Relaxed structures: Fm-3m CaS(100) on P4/nmm Ba2OTe(001)

8 cells of CaS(100) on 5 of Ba2OTe(001), with [010] along [120]; the film is strained by −0.8% and −0.8% in the plane and +0.5% along its normal. The learned potential PET-MAD placed the film on the substrate, for up to three pairs of terminations. DFT then relaxed up to 6 Å on each side of the interface, with the rest of the substrate held and the rest of the film rigid, and the same atoms of each slab alone.

The interface (40 Ba, 56 Ca, 20 O, 56 S and 20 Te atoms), relaxed in r2SCAN+rVV10:
192
Lattice="5.0417 10.0835 0 -10.0835 5.0417 0 0 0 50.4" pbc="T T F"
Ba -5.038 2.524 6.715
Ba 0.003 2.524 6.715
Ba -5.038 7.565 6.715
Ba 0.003 7.565 6.715
Ba -5.038 12.607 6.715
Te -7.561 5.045 7.037
Te -2.519 5.045 7.037
Te 2.523 5.045 7.037
Te -2.519 10.087 7.037
Te 2.523 10.087 7.037
O -5.037 2.526 9.095
O 0.005 2.526 9.095
O -5.037 7.567 9.095
O 0.005 7.567 9.095
O -5.037 12.609 9.095
Ba -2.528 2.521 9.997
Ba -5.048 5.042 10.001
Ba -0.006 5.042 10.001
Ba -7.57 7.563 9.997
Ba -2.528 7.563 9.997
Ba 2.514 7.563 9.997
Ba -5.048 10.083 10.001
Ba -0.006 10.083 10.001
Ba 5.036 10.083 10.001
Ba -2.528 12.605 9.997
O -7.563 5.042 10.878
O -2.521 5.042 10.878
O 2.521 5.042 10.878
O -2.521 10.084 10.878
O 2.521 10.084 10.878
Te -5.042 2.521 12.963
Te 0 2.521 12.963
Te -5.042 7.563 12.963
Te 0 7.563 12.963
Te -5.042 12.604 12.963
Ba -7.563 5.042 13.317
Ba -2.521 5.042 13.317
Ba 2.521 5.042 13.317
Ba -2.521 10.084 13.317
Ba 2.521 10.084 13.317
Ba -5.042 2.521 16.631
Ba 0 2.521 16.631
Ba -5.042 7.563 16.631
Ba 0 7.563 16.631
Ba -5.042 12.604 16.631
Te -7.563 5.042 16.985
Te -2.521 5.042 16.985
Te 2.521 5.042 16.985
Te -2.521 10.084 16.985
Te 2.521 10.084 16.985
O -5.042 2.521 19.07
O 0 2.521 19.07
O -5.042 7.563 19.07
O 0 7.563 19.07
O -5.042 12.604 19.07
Ba -10.079 5.039 19.935
Ba -5.048 5.045 19.946
Ba 2.516 7.552 19.94
Ba 0.007 10.082 19.944
Ba -2.52 2.514 19.955
Ba -0.002 5.046 19.984
Ba -7.557 7.571 19.954
Ba -2.524 7.561 19.975
Ba -5.043 10.074 19.983
Ba -2.521 12.603 19.971
O -7.561 5.052 20.823
O 2.525 10.066 20.785
O -2.536 5.033 20.878
O 2.523 5.044 20.872
O -2.507 10.081 20.893
Te 0.05 7.503 22.918
Te -5.083 7.604 22.871
Te -0.065 2.489 22.974
Te 0.012 12.564 22.95
Te -4.98 12.669 22.974
Ba -7.572 5.083 23.233
Ba 2.536 10.039 23.206
Ba -2.575 5.002 23.261
Ba 2.523 5.057 23.281
Ba -2.462 10.088 23.268
Ca -0.626 2.171 26.369
Ca -4.594 13.358 26.398
S -3.148 3.462 26.536
S 0.606 4.681 26.522
S -8.224 5.811 26.479
S 3.004 9.733 26.457
S -5.866 10.858 26.539
S -2.067 12.163 26.548
Ca 1.695 7.234 26.586
S -0.805 8.538 26.643
Ca 0.48 11.056 26.574
Ca -5.696 4.581 26.687
S -4.443 7.093 26.712
Ca -6.96 8.312 26.678
Ca -1.906 5.977 26.798
Ca -3.338 9.649 26.824
S -0.697 2.119 29.353
Ca -3.199 3.375 29.405
S -5.761 4.61 29.445
Ca 0.563 4.628 29.399
Ca -8.307 5.859 29.376
S 1.778 7.19 29.406
S -7.028 8.387 29.443
Ca 3.06 9.711 29.358
Ca -5.814 10.954 29.408
S 0.536 10.983 29.404
Ca -2.02 12.209 29.409
S -4.542 13.451 29.359
S -1.947 5.91 29.498
Ca -4.506 7.131 29.482
Ca -0.719 8.471 29.452
S -3.282 9.689 29.51
Ca -0.727 2.12 32.269
S -3.248 3.381 32.269
Ca -5.769 4.641 32.269
S 0.533 4.641 32.269
S -8.29 5.902 32.269
Ca -1.988 5.902 32.269
S -4.509 7.162 32.269
Ca 1.794 7.162 32.269
Ca -7.029 8.422 32.269
S -0.727 8.422 32.269
Ca -3.248 9.683 32.269
S 3.054 9.683 32.269
S -5.769 10.943 32.269
Ca 0.533 10.943 32.269
S -1.988 12.204 32.269
Ca -4.509 13.464 32.269
S -0.727 2.12 35.127
Ca -3.248 3.381 35.127
S -5.769 4.641 35.127
Ca 0.533 4.641 35.127
Ca -8.29 5.902 35.127
S -1.988 5.902 35.127
Ca -4.509 7.162 35.127
S 1.794 7.162 35.127
S -7.029 8.422 35.127
Ca -0.727 8.422 35.127
S -3.248 9.683 35.127
Ca 3.054 9.683 35.127
Ca -5.769 10.943 35.127
S 0.533 10.943 35.127
Ca -1.988 12.204 35.127
S -4.509 13.464 35.127
Ca -0.727 2.12 37.985
S -3.248 3.381 37.985
Ca -5.769 4.641 37.985
S 0.533 4.641 37.985
S -8.29 5.902 37.985
Ca -1.988 5.902 37.985
S -4.509 7.162 37.985
Ca 1.794 7.162 37.985
Ca -7.029 8.422 37.985
S -0.727 8.422 37.985
Ca -3.248 9.683 37.985
S 3.054 9.683 37.985
S -5.769 10.943 37.985
Ca 0.533 10.943 37.985
S -1.988 12.204 37.985
Ca -4.509 13.464 37.985
S -0.727 2.119 40.814
Ca -3.246 3.378 40.849
S -5.768 4.639 40.814
Ca 0.535 4.639 40.849
Ca -8.288 5.899 40.849
S -1.987 5.9 40.814
Ca -4.506 7.16 40.849
S 1.794 7.16 40.814
S -7.029 8.421 40.814
Ca -0.725 8.42 40.849
S -3.247 9.681 40.814
Ca 3.056 9.681 40.849
Ca -5.767 10.941 40.849
S 0.534 10.942 40.814
Ca -1.986 12.201 40.849
S -4.508 13.463 40.814
Ca -0.723 2.116 43.616
Ca -5.764 4.636 43.616
Ca -1.983 5.897 43.616
Ca 1.798 7.157 43.616
Ca -7.025 8.418 43.616
Ca -3.244 9.678 43.616
Ca 0.538 10.939 43.616
Ca -4.504 13.46 43.616
S -3.244 3.377 43.699
S 0.537 4.638 43.699
S -8.286 5.898 43.699
S -4.504 7.158 43.699
S -0.723 8.419 43.699
S 3.058 9.679 43.699
S -5.765 10.94 43.699
S -1.984 12.2 43.699

The strained slab of Fm-3m CaS(100) alone (56 Ca and 56 S atoms), relaxed in r2SCAN+rVV10:
112
Lattice="5.0417 10.0835 0 -10.0835 5.0417 0 0 0 30.24" pbc="T T F"
S -3.246 3.378 6.547
S 0.535 4.639 6.547
S -8.288 5.899 6.547
S -4.507 7.16 6.547
S -0.725 8.42 6.547
S 3.056 9.681 6.547
S -5.767 10.941 6.547
S -1.986 12.201 6.547
Ca -0.725 2.118 6.641
Ca -5.767 4.639 6.641
Ca -1.986 5.899 6.641
Ca 1.796 7.159 6.641
Ca -7.027 8.42 6.641
Ca -3.246 9.68 6.641
Ca 0.535 10.941 6.641
Ca -4.506 13.462 6.641
S -0.726 2.119 9.427
Ca -3.247 3.379 9.405
S -5.768 4.64 9.427
Ca 0.534 4.64 9.405
Ca -8.289 5.9 9.405
S -1.987 5.901 9.427
Ca -4.507 7.161 9.405
S 1.795 7.161 9.427
S -7.028 8.421 9.427
Ca -0.726 8.421 9.405
S -3.247 9.682 9.427
Ca 3.055 9.682 9.405
Ca -5.768 10.942 9.405
S 0.534 10.942 9.427
Ca -1.986 12.202 9.405
S -4.507 13.463 9.427
Ca -0.727 2.121 12.263
S -3.248 3.381 12.263
Ca -5.769 4.642 12.263
S 0.534 4.642 12.263
S -8.29 5.902 12.263
Ca -1.987 5.902 12.263
S -4.508 7.163 12.263
Ca 1.794 7.163 12.263
Ca -7.029 8.423 12.263
S -0.727 8.423 12.263
Ca -3.248 9.684 12.263
S 3.054 9.684 12.263
S -5.769 10.944 12.263
Ca 0.534 10.944 12.263
S -1.987 12.205 12.263
Ca -4.508 13.465 12.263
S -0.727 2.121 15.121
Ca -3.248 3.381 15.121
S -5.769 4.642 15.121
Ca 0.534 4.642 15.121
Ca -8.29 5.902 15.121
S -1.987 5.902 15.121
Ca -4.508 7.163 15.121
S 1.794 7.163 15.121
S -7.029 8.423 15.121
Ca -0.727 8.423 15.121
S -3.248 9.684 15.121
Ca 3.054 9.684 15.121
Ca -5.769 10.944 15.121
S 0.534 10.944 15.121
Ca -1.987 12.205 15.121
S -4.508 13.465 15.121
Ca -0.727 2.121 17.978
S -3.248 3.381 17.978
Ca -5.769 4.642 17.978
S 0.534 4.642 17.978
S -8.29 5.902 17.978
Ca -1.987 5.902 17.978
S -4.508 7.163 17.978
Ca 1.794 7.163 17.978
Ca -7.029 8.423 17.978
S -0.727 8.423 17.978
Ca -3.248 9.684 17.978
S 3.054 9.684 17.978
S -5.769 10.944 17.978
Ca 0.534 10.944 17.978
S -1.987 12.205 17.978
Ca -4.508 13.465 17.978
S -0.726 2.119 20.808
Ca -3.245 3.379 20.842
S -5.768 4.64 20.808
Ca 0.536 4.639 20.842
Ca -8.287 5.9 20.842
S -1.986 5.901 20.808
Ca -4.506 7.16 20.842
S 1.795 7.161 20.808
S -7.028 8.421 20.808
Ca -0.725 8.421 20.842
S -3.247 9.682 20.808
Ca 3.057 9.681 20.842
Ca -5.766 10.942 20.842
S 0.534 10.942 20.808
Ca -1.985 12.202 20.842
S -4.507 13.463 20.808
Ca -0.722 2.116 23.61
Ca -5.764 4.637 23.61
Ca -1.983 5.898 23.61
Ca 1.798 7.158 23.61
Ca -7.024 8.419 23.61
Ca -3.243 9.679 23.61
Ca 0.538 10.939 23.61
Ca -4.504 13.46 23.61
S -3.244 3.378 23.692
S 0.538 4.638 23.692
S -8.285 5.899 23.692
S -4.504 7.159 23.692
S -0.723 8.42 23.692
S 3.059 9.68 23.692
S -5.764 10.94 23.692
S -1.983 12.201 23.692
